Relaxed structures from a DFT study of bis(1-dimethylamino-2-methyl-2-propoxo)tin adsorbed on hydroxylated α-Al2O3(0001), with 15.3 bridging OH per nm²

They can include metastable forms and reference structures, such as a clean host or a free molecule. Learned potentials proposed many of the starting structures, and made any amorphous part.

The free adsorbate (C12H28N2O2Sn), relaxed in r2SCAN+rVV10:
45
C12H28N2O2Sn
Sn -0.776 -0.985 -0.79
O -1.365 0.973 -0.587
C -1.737 1.492 0.663
C -2.668 2.683 0.43
C -0.495 1.972 1.427
C -2.553 0.428 1.43
N -1.929 -0.908 1.448
C -1.058 -1.106 2.611
C -2.953 -1.957 1.435
H -3.537 2.374 -0.154
H -3.01 3.121 1.372
H -2.135 3.45 -0.133
H -0.058 2.813 0.884
H 0.253 1.182 1.471
H -0.74 2.31 2.438
H -2.779 0.756 2.455
H -3.501 0.329 0.896
H -0.552 -2.067 2.521
H -1.65 -1.09 3.537
H -0.296 -0.337 2.648
H -3.559 -1.872 0.533
H -3.607 -1.888 2.315
H -2.469 -2.934 1.436
O 0.886 -0.894 0.43
C 2.156 -0.813 -0.155
C 2.625 -2.208 -0.591
C 3.134 -0.279 0.895
C 2.123 0.223 -1.303
N 1.032 0.02 -2.268
C 1.399 -0.885 -3.358
C 0.592 1.298 -2.838
H 2.783 -2.817 0.3
H 1.863 -2.712 -1.188
H 3.559 -2.178 -1.159
H 2.817 0.707 1.239
H 4.152 -0.204 0.501
H 3.143 -0.954 1.751
H 1.943 1.191 -0.83
H 3.091 0.275 -1.823
H 0.53 -1.052 -3.995
H 2.206 -0.455 -3.968
H 1.73 -1.844 -2.971
H -0.226 1.116 -3.536
H 1.414 1.789 -3.378
H 0.22 1.937 -2.041

A slab (Al49C12H49N2O86Sn), relaxed in r2SCAN+rVV10 with the first 35 atoms held:
199
Lattice="12.5758 0 0 -6.2879 10.891 0 0 0 31" pbc="T T F"
Al 0.001 0 5
Al 8.085 1.556 5
Al 3.594 3.112 5
Al -0.897 4.668 5
Al 7.187 6.224 5
Al 2.696 7.78 5
Al -1.796 9.335 5
O 11.002 0.59 5.137
O 1.299 1.069 5.137
O 3.871 1.453 5.137
O 6.511 2.146 5.137
O 9.383 2.625 5.137
O -0.621 3.009 5.137
O 2.019 3.702 5.137
O 4.892 4.181 5.137
O 7.464 4.565 5.137
O -2.472 5.258 5.137
O 0.401 5.737 5.137
O 2.972 6.121 5.137
O 5.612 6.814 5.137
O -4.091 7.293 5.137
O -1.519 7.677 5.137
O 1.121 8.369 5.137
O 3.994 8.848 5.137
O 6.565 9.233 5.137
O -3.37 9.925 5.137
O -0.498 10.404 5.137
O 2.074 10.789 5.137
Al 5.391 1.038 6.002
Al 0.899 2.594 6.002
Al 8.984 4.149 6.002
Al 4.492 5.705 6.002
Al 0.001 7.261 6.002
Al -4.49 8.817 6.002
Al 3.594 10.373 6.002
Al 2.695 0.519 6.281
Al 10.78 2.074 6.279
Al 6.289 3.632 6.284
Al 1.798 5.186 6.281
Al -2.695 6.742 6.282
Al 5.392 8.298 6.282
Al 0.899 9.856 6.28
O 4.278 0.068 7.28
O 6.787 0.559 7.279
O 9.597 0.933 7.275
O -0.216 1.62 7.273
O 2.3 2.116 7.279
O 5.103 2.489 7.285
O 7.868 3.177 7.28
O 10.381 3.67 7.275
O 0.614 4.046 7.277
O 3.376 4.735 7.285
O 5.889 5.226 7.281
O 8.699 5.599 7.278
O -1.113 6.289 7.28
O 1.399 6.783 7.282
O 4.206 7.154 7.281
O 6.972 7.842 7.278
O -3.088 8.339 7.282
O -0.283 8.713 7.283
O 2.478 9.4 7.281
O 4.992 9.892 7.272
O -4.77 10.265 7.277
Al -0.901 4.666 8.145
Al 2.698 7.78 8.148
Al -1.795 9.341 8.148
Al -6.285 10.884 8.145
Al 8.086 1.555 8.151
Al 3.593 3.112 8.163
Al 7.189 6.224 8.154
Al 5.387 1.044 8.613
Al 0.896 2.59 8.603
Al 8.976 4.151 8.612
Al 4.49 5.704 8.617
Al 0.001 7.26 8.608
Al -4.483 8.814 8.62
Al 3.594 10.372 8.607
O 1.105 0.955 9.44
O 8.365 0.13 9.455
O 11.187 0.468 9.455
O 3.87 1.66 9.486
O 6.695 2.041 9.467
O 9.2 2.52 9.463
O -0.627 3.223 9.452
O 2.203 3.588 9.461
O 4.696 4.073 9.478
O 7.459 4.786 9.466
O -2.292 5.139 9.47
O 0.211 5.629 9.469
O 2.963 6.347 9.477
O 5.794 6.7 9.471
O 8.303 7.18 9.463
O -1.513 7.881 9.47
O 1.301 8.264 9.478
O 3.817 8.741 9.46
O 6.567 9.447 9.455
O -3.165 9.823 9.472
O -0.686 10.304 9.479
Al 2.662 0.514 10.383
Al 10.782 2.049 10.375
Al 6.283 3.632 10.396
Al 1.79 5.18 10.373
Al -2.696 6.732 10.422
Al 5.404 8.296 10.405
Al 0.914 9.888 10.392
Al 12.569 -0.001 10.715
Al 8.074 1.596 10.725
Al -0.936 4.641 10.707
Al 7.168 6.241 10.723
Al 2.693 7.817 10.707
Al -1.779 9.296 10.709
Al 3.558 3.123 10.751
O 0.624 4.219 11.548
O 6.929 0.48 11.581
H 4.9 0.585 11.561
O 9.608 1.085 11.562
O -0.411 1.538 11.592
O 2.435 1.979 11.57
H 0.354 2.138 11.575
O 5.11 2.657 11.575
O 7.664 3.108 11.632
O 10.525 3.52 11.605
O 3.141 4.67 11.632
O 6.031 5.115 11.608
O 8.7 5.765 11.584
O -1.332 6.135 11.645
O 1.493 6.733 11.625
O 4.205 7.32 11.579
O 6.773 7.759 11.624
O -2.921 8.217 11.573
O -0.236 8.996 11.639
O 2.305 9.344 11.6
O 5.163 9.775 11.614
H 3.056 9.963 11.623
O -4.751 10.442 11.559
H 8.405 3.738 11.663
H 3.902 5.276 11.663
H -0.5 6.618 11.686
H 7.51 8.394 11.656
O -2.131 10.846 11.703
H 0.179 8.144 11.81
H 7.204 0.161 12.444
H -1.662 3.248 12.439
H 6.411 4.835 12.444
H 9.771 1.342 12.469
H 2.507 1.691 12.499
H 5.287 2.859 12.493
H 0.819 4.352 12.474
H 8.844 6.08 12.478
H 1.876 6.433 12.455
H 4.374 7.639 12.465
H -2.791 8.198 12.544
H 5.591 9.626 12.47
H -4.626 10.708 12.491
H 0.199 1.914 13.736
H 1.06 9.225 13.679
H -2.206 6.146 13.785
O 2.438 0.593 13.921
H 4.074 10.274 14.036
Sn -1.874 10.74 13.976
H -0.29 7.52 14.087
H 5.161 8.227 14.19
O -2.556 8.788 14.177
H 1.444 2.987 14.399
H 6.897 8.139 14.51
H 11.138 0.878 14.565
C 0.779 2.148 14.628
H -3.74 6.54 14.62
N 6.09 10.072 14.561
C -2.654 6.47 14.728
C 1.303 9.226 14.741
C 4.787 10.698 14.747
C 5.971 8.637 14.798
H 2.105 8.481 14.905
C 1.631 0.947 15.033
H 1.707 10.206 15.01
C -0.566 7.735 15.123
C -2.103 7.838 15.135
H 0.109 2.453 15.437
H -2.441 5.715 15.49
N 0.122 8.952 15.541
C -5.476 10.612 15.478
H -4.735 9.827 15.632
H -0.249 6.87 15.732
H 4.397 10.539 15.77
H 3.184 2.15 15.937
H 5.738 8.406 15.854
C 2.504 1.347 16.228
H -3.742 8.164 16.492
C -2.652 8.205 16.513
H -5.941 10.822 16.46
H 3.101 0.501 16.584
H -2.354 9.216 16.796
C 0.48 8.954 16.95
H 1.895 1.697 17.064
H 1.25 8.194 17.176
H 0.883 9.932 17.222
H -2.303 7.511 17.282
H -0.385 8.755 17.577

A slab (Al49C12H49N2O86Sn), relaxed in r2SCAN+rVV10 with the first 35 atoms held:
199
Lattice="12.5758 0 0 -6.2879 10.891 0 0 0 31" pbc="T T F"
Al 0.001 0 5
Al 8.085 1.556 5
Al 3.594 3.112 5
Al -0.897 4.668 5
Al 7.187 6.224 5
Al 2.696 7.78 5
Al -1.796 9.335 5
O 11.002 0.59 5.137
O 1.299 1.069 5.137
O 3.871 1.453 5.137
O 6.511 2.146 5.137
O 9.383 2.625 5.137
O -0.621 3.009 5.137
O 2.019 3.702 5.137
O 4.892 4.181 5.137
O 7.464 4.565 5.137
O -2.472 5.258 5.137
O 0.401 5.737 5.137
O 2.972 6.121 5.137
O 5.612 6.814 5.137
O -4.091 7.293 5.137
O -1.519 7.677 5.137
O 1.121 8.369 5.137
O 3.994 8.848 5.137
O 6.565 9.233 5.137
O -3.37 9.925 5.137
O -0.498 10.404 5.137
O 2.074 10.789 5.137
Al 5.391 1.038 6.002
Al 0.899 2.594 6.002
Al 8.984 4.149 6.002
Al 4.492 5.705 6.002
Al 0.001 7.261 6.002
Al -4.49 8.817 6.002
Al 3.594 10.373 6.002
Al 2.694 0.52 6.281
Al 10.781 2.074 6.28
Al 6.289 3.631 6.281
Al 1.797 5.188 6.281
Al -2.695 6.743 6.281
Al 5.391 8.297 6.281
Al 0.9 9.853 6.28
O 4.272 0.069 7.283
O 6.788 0.558 7.274
O 9.6 0.931 7.277
O -0.218 1.624 7.282
O 2.295 2.117 7.281
O 5.105 2.487 7.279
O 7.871 3.173 7.28
O 10.384 3.671 7.282
O 0.611 4.045 7.281
O 3.377 4.732 7.277
O 5.895 5.222 7.275
O 8.7 5.598 7.282
O -1.119 6.294 7.282
O 1.398 6.784 7.273
O 4.213 7.155 7.275
O 6.974 7.843 7.28
O -3.092 8.341 7.281
O -0.285 8.714 7.278
O 2.483 9.398 7.278
O 4.996 9.893 7.278
O -4.776 10.27 7.282
Al 8.087 1.549 8.142
Al 2.7 7.772 8.15
Al 0.001 0.001 8.155
Al 3.592 3.115 8.152
Al -0.899 4.675 8.153
Al 7.188 6.221 8.155
Al -1.796 9.338 8.153
Al 5.382 1.041 8.61
Al 0.895 2.601 8.611
Al 8.987 4.145 8.611
Al 4.497 5.702 8.61
Al -0.002 7.273 8.61
Al -4.491 8.815 8.611
Al 3.597 10.361 8.61
O 2.974 6.348 9.443
O 8.361 0.111 9.454
O 11.19 0.463 9.469
O 1.096 0.971 9.471
O 3.861 1.69 9.467
O 6.691 2.023 9.467
O 9.204 2.512 9.467
O -0.623 3.229 9.481
O 2.197 3.602 9.474
O 4.713 4.069 9.457
O 7.47 4.762 9.472
O -2.286 5.144 9.477
O 0.214 5.64 9.454
O 5.814 6.679 9.46
O 8.303 7.184 9.47
O -1.524 7.92 9.467
O 1.31 8.262 9.46
O 3.82 8.735 9.465
O 6.569 9.438 9.47
O -3.195 9.828 9.475
O -0.683 10.303 9.46
Al 2.68 0.552 10.378
Al 10.79 2.061 10.377
Al 6.284 3.601 10.408
Al 1.805 5.225 10.387
Al -2.684 6.768 10.38
Al 5.409 8.261 10.393
Al 0.902 9.839 10.387
Al 8.063 1.534 10.702
Al 3.595 3.157 10.721
Al -0.881 4.7 10.723
Al 7.193 6.174 10.731
Al 2.696 7.81 10.724
Al -1.809 9.401 10.726
Al 6.269 10.858 10.734
O 4.232 7.302 11.537
O 4.063 0.045 11.603
O 6.932 0.426 11.589
O 9.613 1.103 11.554
O -0.463 1.494 11.644
O 2.374 2.089 11.597
O 5.097 2.671 11.611
O 7.675 3.051 11.616
H 8.499 3.55 11.601
O -2.063 3.602 11.632
O 0.644 4.329 11.629
O 3.188 4.685 11.604
O 6.05 5.075 11.594
H 3.934 5.309 11.611
O 8.749 5.897 11.63
O -1.307 6.242 11.594
O 1.544 6.706 11.572
H -0.545 6.846 11.637
O 6.772 7.699 11.63
O -3 8.313 11.609
O -0.29 8.887 11.571
O 2.278 9.324 11.623
O 5.155 9.732 11.611
H 3.03 9.939 11.649
O -4.754 10.585 11.632
H 4.801 0.677 11.65
H 0.39 1.934 11.731
H 7.614 8.172 11.654
H 1.057 3.466 11.751
H 9.193 5.097 11.924
H -4.328 9.769 11.911
H 7.273 0.17 12.448
H 2.67 1.69 12.421
H 1.841 6.386 12.427
H -2.704 7.924 12.438
H 9.796 1.278 12.476
H 5.168 2.979 12.53
H -1.671 3.326 12.467
H 6.215 4.792 12.499
H 4.406 7.367 12.48
H -0.11 9.12 12.481
H 5.494 9.462 12.467
H 7.163 2.189 13.555
H 2.256 3.385 13.692
H 1.039 5.234 13.736
H 7.464 6.546 13.732
H 7.783 4.335 14.174
O 5.227 3.787 14.41
H 5.968 1.259 14.479
C 6.79 1.976 14.556
C 2.186 3.301 14.775
C 1.142 5.441 14.801
Sn 4.539 5.719 14.842
C 7.67 6.668 14.794
H 1.241 2.808 15.044
H 1.296 6.507 14.958
H 8.758 6.611 14.95
H 3.028 2.71 15.132
H 7.325 7.656 15.103
H 7.585 1.526 15.159
C 6.274 3.256 15.211
C 7.416 4.289 15.204
N 2.258 4.652 15.342
H 0.197 5.153 15.284
N 6.972 5.646 15.584
H 8.253 3.973 15.842
H 2.44 7.482 16.301
H 5.027 2.113 16.534
C 5.769 2.912 16.616
C 2.259 4.61 16.812
O 4.351 5.764 16.892
C 7.205 5.911 17.009
H 2.749 3.68 17.105
H 5.297 3.769 17.093
H 6.585 2.546 17.246
H 1.227 4.584 17.193
H 8.285 5.935 17.213
H 6.764 6.87 17.275
C 2.409 7.125 17.33
C 3.069 5.747 17.463
H 6.734 5.15 17.62
H 1.369 7.119 17.668
H 2.967 7.841 17.936
C 3.216 5.412 18.948
H 3.701 4.441 19.071
H 3.838 6.168 19.428
H 2.247 5.387 19.454

A slab (Al49C12H49N2O86Sn), relaxed in r2SCAN+rVV10 with the first 35 atoms held:
199
Lattice="12.5758 0 0 -6.2879 10.891 0 0 0 31" pbc="T T F"
Al 0.001 0 5
Al 8.085 1.556 5
Al 3.594 3.112 5
Al -0.897 4.668 5
Al 7.187 6.224 5
Al 2.696 7.78 5
Al -1.796 9.335 5
O 11.002 0.59 5.137
O 1.299 1.069 5.137
O 3.871 1.453 5.137
O 6.511 2.146 5.137
O 9.383 2.625 5.137
O -0.621 3.009 5.137
O 2.019 3.702 5.137
O 4.892 4.181 5.137
O 7.464 4.565 5.137
O -2.472 5.258 5.137
O 0.401 5.737 5.137
O 2.972 6.121 5.137
O 5.612 6.814 5.137
O -4.091 7.293 5.137
O -1.519 7.677 5.137
O 1.121 8.369 5.137
O 3.994 8.848 5.137
O 6.565 9.233 5.137
O -3.37 9.925 5.137
O -0.498 10.404 5.137
O 2.074 10.789 5.137
Al 5.391 1.038 6.002
Al 0.899 2.594 6.002
Al 8.984 4.149 6.002
Al 4.492 5.705 6.002
Al 0.001 7.261 6.002
Al -4.49 8.817 6.002
Al 3.594 10.373 6.002
Al 2.695 0.519 6.28
Al 10.781 2.075 6.282
Al 6.289 3.631 6.28
Al 1.797 5.187 6.281
Al -2.694 6.742 6.281
Al 5.39 8.298 6.282
Al 0.899 9.854 6.281
O 4.276 0.064 7.28
O 6.79 0.558 7.278
O 9.599 0.934 7.28
O -0.216 1.62 7.282
O 2.297 2.113 7.276
O 5.106 2.487 7.276
O 7.87 3.177 7.28
O 10.382 3.675 7.283
O 0.614 4.043 7.277
O 3.376 4.732 7.277
O 5.891 5.227 7.276
O 8.702 5.601 7.28
O -1.117 6.29 7.279
O 1.398 6.783 7.276
O 4.208 7.157 7.278
O 6.971 7.844 7.282
O -3.092 8.337 7.282
O -0.287 8.711 7.28
O 2.481 9.402 7.279
O 4.993 9.894 7.28
O -4.774 10.267 7.28
Al 8.088 1.555 8.15
Al 3.592 3.11 8.147
Al -0.893 4.671 8.149
Al 7.187 6.22 8.149
Al 2.695 7.779 8.153
Al -1.796 9.333 8.151
Al -6.286 10.889 8.154
Al 5.387 1.035 8.608
Al 0.895 2.592 8.613
Al 8.988 4.151 8.614
Al 4.485 5.707 8.61
Al 0 7.261 8.61
Al -4.494 8.816 8.612
Al 3.593 10.373 8.614
O 8.363 0.122 9.467
O 11.185 0.477 9.475
O 1.113 0.963 9.467
O 3.87 1.672 9.461
O 6.694 2.03 9.463
O 9.199 2.521 9.47
O -0.629 3.225 9.463
O 2.201 3.584 9.465
O 4.706 4.071 9.452
O 7.467 4.789 9.459
O -2.289 5.153 9.489
O 0.205 5.625 9.454
O 2.969 6.343 9.458
O 5.796 6.701 9.468
O 8.298 7.186 9.472
O -1.519 7.889 9.481
O 1.305 8.268 9.455
O 3.807 8.743 9.469
O 6.566 9.455 9.47
O -3.186 9.812 9.467
O -0.684 10.297 9.465
Al 2.697 0.516 10.386
Al 10.779 2.071 10.407
Al 6.285 3.627 10.367
Al 1.794 5.181 10.403
Al -2.707 6.739 10.408
Al 5.387 8.296 10.389
Al 0.904 9.851 10.384
Al 12.555 0.025 10.725
Al 8.061 1.576 10.72
Al 3.572 3.13 10.714
Al -0.9 4.657 10.711
Al 7.168 6.239 10.718
Al 2.669 7.788 10.727
Al -1.815 9.355 10.72
O 1.52 6.674 11.538
H -0.49 6.817 11.52
O 6.942 0.443 11.614
H 4.826 0.598 11.649
O 9.596 1.108 11.583
O -0.426 1.54 11.634
O 2.461 1.992 11.617
O 5.116 2.651 11.56
O 7.661 3.107 11.611
O -2.049 3.571 11.61
H 8.419 3.718 11.606
O 0.626 4.212 11.575
O 3.183 4.651 11.606
O 6.037 5.103 11.589
H 3.918 5.286 11.619
O 8.704 5.79 11.607
O 4.217 7.319 11.569
O 6.766 7.765 11.63
O -2.949 8.228 11.596
H 7.52 8.38 11.63
O -0.275 8.886 11.571
O 2.274 9.315 11.635
O 5.14 9.779 11.612
O -4.771 10.439 11.582
O -2.215 10.873 11.631
H 0.305 2.181 11.683
O -1.249 6.21 11.661
H 3.032 9.925 11.654
H 7.36 0.149 12.427
H 2.89 1.693 12.422
H 6.448 4.787 12.396
H 5.534 9.496 12.44
H 9.759 1.403 12.479
H 5.277 2.929 12.462
H -1.727 3.377 12.496
H 0.738 4.569 12.473
H 8.763 6.043 12.538
H 1.562 6.432 12.479
H 4.337 7.578 12.482
H -2.661 8.028 12.492
H -0.145 9.178 12.474
H -4.626 10.764 12.471
H 8.691 3.84 13.732
H 6.371 6.421 13.721
H 3.403 5.261 13.812
O 0.836 5.74 13.923
H 1.951 3.32 13.984
H 7.677 8.294 14.057
Sn -1.041 6.589 14.173
H 6.809 4.841 14.414
H 9.584 2.573 14.575
C 6.827 5.919 14.575
C 8.935 3.442 14.715
N 8.199 6.392 14.741
C 3.072 5.601 14.795
C 1.516 3.668 14.924
O -1.692 4.79 14.868
H 3.217 6.68 14.86
C -4.431 7.839 14.933
H 1.601 7.97 14.937
H 0.468 3.365 14.961
C 1.606 5.194 14.985
H -3.423 8.245 15.036
H 8.017 3.101 15.203
H 6.223 6.131 15.475
C 9.691 4.469 15.552
H 3.696 5.13 15.56
H 2.057 3.206 15.756
H 7.561 8.114 15.829
C 8.848 5.723 15.875
C 1.209 8.083 15.946
H 0.617 8.999 15.983
H -3.044 6.436 16.348
N 0.346 6.951 16.282
C 1.048 5.666 16.352
H 8.093 5.466 16.639
H 10.773 3.011 16.706
H 0.31 4.939 16.695
H 2.046 8.175 16.652
C 10.075 3.828 16.891
H 1.862 5.708 17.094
H 9.2 3.432 17.413
H -0.976 8.123 17.405
H -2.012 4.551 17.548
C -0.371 7.222 17.523
H -1.027 6.385 17.757
H 0.318 7.373 18.367

A slab (Al49C12H49N2O86Sn), relaxed in r2SCAN+rVV10 with the first 35 atoms held:
199
Lattice="12.5758 0 0 -6.2879 10.891 0 0 0 31" pbc="T T F"
Al 0.001 0 5
Al 8.085 1.556 5
Al 3.594 3.112 5
Al -0.897 4.668 5
Al 7.187 6.224 5
Al 2.696 7.78 5
Al -1.796 9.335 5
O 11.002 0.59 5.137
O 1.299 1.069 5.137
O 3.871 1.453 5.137
O 6.511 2.146 5.137
O 9.383 2.625 5.137
O -0.621 3.009 5.137
O 2.019 3.702 5.137
O 4.892 4.181 5.137
O 7.464 4.565 5.137
O -2.472 5.258 5.137
O 0.401 5.737 5.137
O 2.972 6.121 5.137
O 5.612 6.814 5.137
O -4.091 7.293 5.137
O -1.519 7.677 5.137
O 1.121 8.369 5.137
O 3.994 8.848 5.137
O 6.565 9.233 5.137
O -3.37 9.925 5.137
O -0.498 10.404 5.137
O 2.074 10.789 5.137
Al 5.391 1.038 6.002
Al 0.899 2.594 6.002
Al 8.984 4.149 6.002
Al 4.492 5.705 6.002
Al 0.001 7.261 6.002
Al -4.49 8.817 6.002
Al 3.594 10.373 6.002
Al 2.695 0.52 6.283
Al 10.781 2.074 6.28
Al 6.288 3.63 6.282
Al 1.798 5.186 6.282
Al -2.693 6.743 6.279
Al 5.39 8.3 6.281
Al 0.899 9.855 6.279
O 4.275 0.067 7.278
O 6.788 0.562 7.276
O 9.596 0.935 7.276
O -0.215 1.621 7.281
O 2.298 2.115 7.283
O 5.106 2.492 7.282
O 7.868 3.18 7.281
O 10.383 3.67 7.277
O 0.618 4.044 7.279
O 3.379 4.731 7.285
O 5.89 5.23 7.285
O 8.701 5.602 7.28
O -1.112 6.286 7.279
O 1.4 6.781 7.277
O 4.211 7.154 7.283
O 6.969 7.843 7.282
O -3.094 8.336 7.276
O -0.284 8.711 7.274
O 2.476 9.401 7.276
O 4.992 9.894 7.276
O -4.779 10.265 7.281
Al 8.084 1.556 8.149
Al -0.892 4.663 8.149
Al 7.19 6.224 8.146
Al 2.694 7.779 8.149
Al -1.796 9.334 8.143
Al 12.573 -0.001 8.16
Al 3.595 3.11 8.163
Al 5.384 1.04 8.613
Al 0.9 2.585 8.617
Al 8.984 4.15 8.609
Al 4.491 5.707 8.619
Al 0 7.258 8.608
Al -4.495 8.823 8.609
Al 3.588 10.377 8.605
O 3.793 8.739 9.443
O 8.359 0.126 9.458
O 11.185 0.477 9.457
O 1.109 0.95 9.471
O 3.869 1.68 9.468
O 6.693 2.037 9.469
O 9.196 2.523 9.465
O -0.618 3.232 9.464
O 2.202 3.586 9.481
O 4.706 4.083 9.481
O 7.459 4.791 9.461
O -2.283 5.145 9.462
O 0.218 5.631 9.468
O 2.972 6.339 9.468
O 5.803 6.712 9.496
O 8.296 7.191 9.473
O -1.517 7.897 9.454
O 1.302 8.248 9.464
O 6.556 9.437 9.47
O -3.183 9.812 9.457
O -0.677 10.296 9.452
Al 2.692 0.512 10.409
Al 10.782 2.067 10.377
Al 6.287 3.632 10.389
Al 1.8 5.181 10.39
Al -2.679 6.742 10.381
Al 5.348 8.314 10.382
Al 0.902 9.849 10.376
Al 12.558 0.006 10.746
Al 8.059 1.575 10.72
Al 3.567 3.115 10.748
Al -0.918 4.686 10.718
Al 7.185 6.237 10.708
Al 2.678 7.791 10.721
Al -1.809 9.355 10.702
O 8.726 5.759 11.543
H 7.559 8.469 11.537
O 6.936 0.442 11.609
H 4.832 0.609 11.631
O 9.599 1.105 11.572
O -0.432 1.544 11.61
O 2.445 1.984 11.611
H 0.336 2.141 11.624
O 5.126 2.668 11.573
O 7.668 3.103 11.627
O -2.044 3.555 11.611
H 8.433 3.703 11.633
O 0.617 4.221 11.588
O 3.175 4.651 11.647
O 6.074 5.135 11.648
O -1.317 6.209 11.627
O 1.563 6.663 11.629
O 4.223 7.344 11.577
O -2.945 8.226 11.58
O -0.275 8.874 11.562
O 2.274 9.33 11.592
O 5.118 9.779 11.563
H 3.033 9.939 11.605
O -4.761 10.424 11.565
O -2.2 10.877 11.593
H 3.925 5.27 11.662
H -0.569 6.83 11.657
O 6.845 7.806 11.681
H 7.34 0.145 12.428
H -1.626 3.26 12.424
H 6.526 4.792 12.425
H 2.007 6.36 12.426
H -2.585 7.97 12.431
H 9.758 1.402 12.468
H 2.69 1.637 12.481
H 5.285 2.886 12.491
H 0.742 4.569 12.471
H 8.927 5.91 12.467
H 4.386 7.664 12.485
H -0.133 9.144 12.469
H 5.21 9.53 12.498
H -4.604 10.421 12.52
H -2.285 10.043 13.6
H 0.891 2.411 13.675
O 5.14 8.397 13.931
Sn 7.05 7.563 13.998
H 2.491 8.379 13.979
H 3.059 3.21 14.067
H 3.064 10.029 14.137
H 0.408 0.794 14.194
H -2.222 8.405 14.318
O -4.755 9.45 14.38
C 0.989 1.671 14.468
C -2.33 9.476 14.53
N 2.392 1.301 14.62
H 5.187 5.058 14.674
C 2.968 9.079 14.666
H 4.247 2.223 14.943
C 3.189 2.491 14.882
H 3.626 6.589 15.087
C 4.347 8.589 15.094
C -3.661 9.726 15.238
H -1.488 9.761 15.169
H 0.583 2.094 15.407
H 2.323 9.225 15.536
H 5.04 10.588 15.477
C 2.548 0.308 15.688
C 5.455 5.169 15.727
H 2.903 2.99 15.826
C 4.174 7.227 15.786
H 6.455 4.753 15.873
C 4.984 9.635 16.007
N 5.454 6.581 16.09
H 3.468 0.526 16.239
H 4.741 4.59 16.332
H -3.605 7.813 16.266
H 6.004 9.365 16.273
H 1.716 0.408 16.405
C -3.71 8.873 16.513
H 3.558 7.327 16.691
H 4.395 9.774 16.918
H -4.653 9.015 17.044
H -2.896 9.136 17.193
C 5.86 6.74 17.48
H 6.881 6.377 17.607
H 5.829 7.789 17.766
H 5.203 6.175 18.161

The free adsorbate (C12H28N2O2Sn), relaxed in r2SCAN+rVV10:
45
C12H28N2O2Sn
Sn 0.132 0.243 -1.455
O -0.04 -1.651 -0.681
C 0.952 -2.185 0.155
C 0.881 -3.711 0.069
C 0.706 -1.756 1.608
C 2.34 -1.77 -0.379
N 2.459 -0.331 -0.68
C 2.951 0.444 0.464
C 3.352 -0.113 -1.821
H 1.006 -4.036 -0.966
H 1.647 -4.188 0.687
H -0.098 -4.045 0.415
H -0.23 -2.204 1.949
H 0.596 -0.674 1.672
H 1.505 -2.088 2.276
H 3.144 -2.083 0.303
H 2.476 -2.304 -1.322
H 2.926 1.504 0.217
H 3.982 0.149 0.707
H 2.313 0.292 1.326
H 2.957 -0.618 -2.702
H 4.363 -0.49 -1.615
H 3.414 0.955 -2.033
O 0.154 1.275 0.331
C -1.006 1.946 0.739
C -1.127 3.287 0.002
C -0.892 2.225 2.24
C -2.225 1.015 0.547
N -2.321 0.419 -0.795
C -3.072 1.255 -1.733
C -2.944 -0.907 -0.735
H -0.312 3.937 0.326
H -1.019 3.157 -1.075
H -2.075 3.793 0.206
H -0.784 1.289 2.791
H -1.767 2.76 2.622
H -0.007 2.835 2.424
H -2.085 0.188 1.246
H -3.164 1.526 0.809
H -3.041 0.799 -2.723
H -4.121 1.349 -1.42
H -2.639 2.248 -1.799
H -2.985 -1.329 -1.74
H -3.966 -0.843 -0.337
H -2.333 -1.563 -0.121
